Relaxed surfaces of Cu2InBSe4 (I-4)

Miller indices refer to the conventional cell with roughly a = 5.6 Å, c = 10.7 Å. A slab's termination, or an adsorbate's site, needn't be the most stable one. Unless it was free, the lattice is the bulk crystal's, which may come from another functional.

A (101) slab (3 B, 6 Cu, 3 In and 12 Se atoms), relaxed in r2SCAN with the first 10 atoms held:
24
Lattice="5.5132 0 0 -2.7566 6.0786 0 0 0 28.4952" pbc="T T F"
Se -1.621 5.605 11.498
Cu 2.757 3.578 12.084
Se 4.198 1.69 12.397
Cu 0 5.993 13.312
Se 1.621 4.298 14.067
In 0 2.328 14.541
Se 1.315 0.22 15.286
B 2.757 4.743 15.769
Se 3.892 3.105 16.412
Cu 2.757 1.078 16.997
Se -1.189 3.946 7.198
Cu 2.838 5.37 8.021
Cu 2.965 2.783 8.746
Se 4.31 0.722 9.197
In -0.191 4.784 9.449
Se 1.237 2.765 10.376
B -0.009 1.131 10.876
Se 1.499 5.309 17.338
Cu -0.012 3.602 18.186
Se 1.511 1.799 18.916
In 2.869 5.716 19.554
B 3.112 1.956 20.067
Se -1.326 3.605 20.296
Se 3.689 0.406 21.105

A (100) slab (4 B, 8 Cu, 4 In and 16 Se atoms), relaxed in r2SCAN with the first 12 atoms held:
32
Lattice="5.5132 0 0 0 10.8353 0 0 0 25.4921" pbc="T T F"
In 2.757 0 11.368
B 0 2.709 11.368
Cu 2.757 5.418 11.368
Cu 0 8.126 11.368
Se 4.198 3.877 12.503
Se 1.136 1.541 12.683
Se 1.621 6.958 12.809
Se 4.072 9.295 12.989
Cu 0 0 14.124
Cu 2.757 2.709 14.124
In 0 5.418 14.124
B 2.757 8.126 14.124
Se 2.197 0.722 7.169
Se 3.788 9.716 7.638
In 4.282 4.372 8.357
Cu 0.462 0.287 8.657
Cu 2.381 2.287 8.908
B 3.035 8.605 9.066
Se 3.972 7.019 9.753
Se 1.332 9.262 9.845
Se 4.464 1.503 10.051
Se 1.144 3.928 10.133
Se 3.806 6.92 15.441
Se 1.613 9.346 15.359
Se 1.425 3.844 15.647
Se 4.298 1.601 15.739
B 5.235 3.187 16.426
Cu 0.376 7.704 16.584
Cu 2.294 5.705 16.836
In 3.988 9.79 17.135
Se 4.481 4.298 17.854
Se 0.56 6.139 18.323

A (110) slab (3 B, 6 Cu, 3 In and 12 Se atoms), relaxed in r2SCAN with the first 8 atoms held:
24
Lattice="6.6745 0 0 -2.1205 6.3286 0 0 0 24.4292" pbc="T T F"
Se 4.74 3.95 11.068
Cu 0 0 11.284
In 2.277 3.164 11.284
Se 2.315 0.579 11.501
Se 5.298 0.725 13.107
B 3.337 0 13.234
Cu -1.06 3.164 13.234
Se 1.153 4.24 13.361
Se 2.593 0.696 6.862
Se 4.61 3.686 7.634
In -1.605 6.208 7.944
Cu 2.447 2.692 7.996
Cu 3.131 0.181 9.171
Se 0.882 3.907 9.205
B 5.605 3.131 9.333
Se 5.484 1.052 9.462
Se 2.438 0.834 14.912
In 4.56 6.287 15.205
Cu 2.16 3.277 15.349
Se 4.574 3.692 15.387
B -0.739 2.938 16.649
Cu 1.521 5.965 16.595
Se 5.588 1.045 17.306
Se 0.889 3.774 17.329

A (102) slab (6 B, 12 Cu, 6 In and 24 Se atoms), relaxed in r2SCAN with the first 16 atoms held:
48
Lattice="5.5132 0 0 0 15.4591 0 0 0 24.4805" pbc="T T F"
Se 1.441 5.705 11.034
Cu 0 3.73 11.337
Cu 0 7.594 11.337
B 0 11.459 11.337
In 0 15.324 11.337
Se 1.136 9.702 11.426
Se 1.315 13.088 11.374
Se 1.621 1.883 11.514
Se 4.198 11.468 12.966
B 2.757 1.764 13.269
Se 4.072 3.392 13.306
In 2.757 5.628 13.269
Cu 2.757 9.493 13.269
Cu 2.757 13.358 13.269
Se 3.892 0.007 13.358
Se 4.378 7.646 13.446
Se 1.344 9.588 7.007
Se 1.304 1.424 7.282
Se 1.345 13.713 7.36
Se 1.783 5.807 7.617
Cu 0.562 11.585 7.914
Cu 0.343 7.709 7.986
B 0.387 15.26 7.996
In 0.506 3.679 8.229
Se 4.216 15.374 9.089
In 2.58 9.629 9.225
Cu 2.668 1.866 9.254
B 2.788 5.779 9.403
Cu 2.696 13.293 9.356
Se 4.033 7.408 9.472
Se 3.852 3.926 9.559
Se 4.381 11.559 9.581
Se 1.439 1.885 14.898
Se 1.355 9.123 15.184
In 5.474 11.255 15.239
Cu 5.498 15.445 15.236
Se 1.109 5.718 15.296
B 5.507 7.505 15.255
Se 1.515 13.443 15.333
Cu 5.052 3.828 15.456
B 3.059 13.314 16.535
In 3.344 1.781 16.625
Cu 3.132 5.64 16.603
Cu 3.2 9.491 16.558
Se 4.471 7.579 16.971
Se 4.139 14.828 17.229
Se 3.822 11.635 17.268
Se 4.239 3.843 17.675
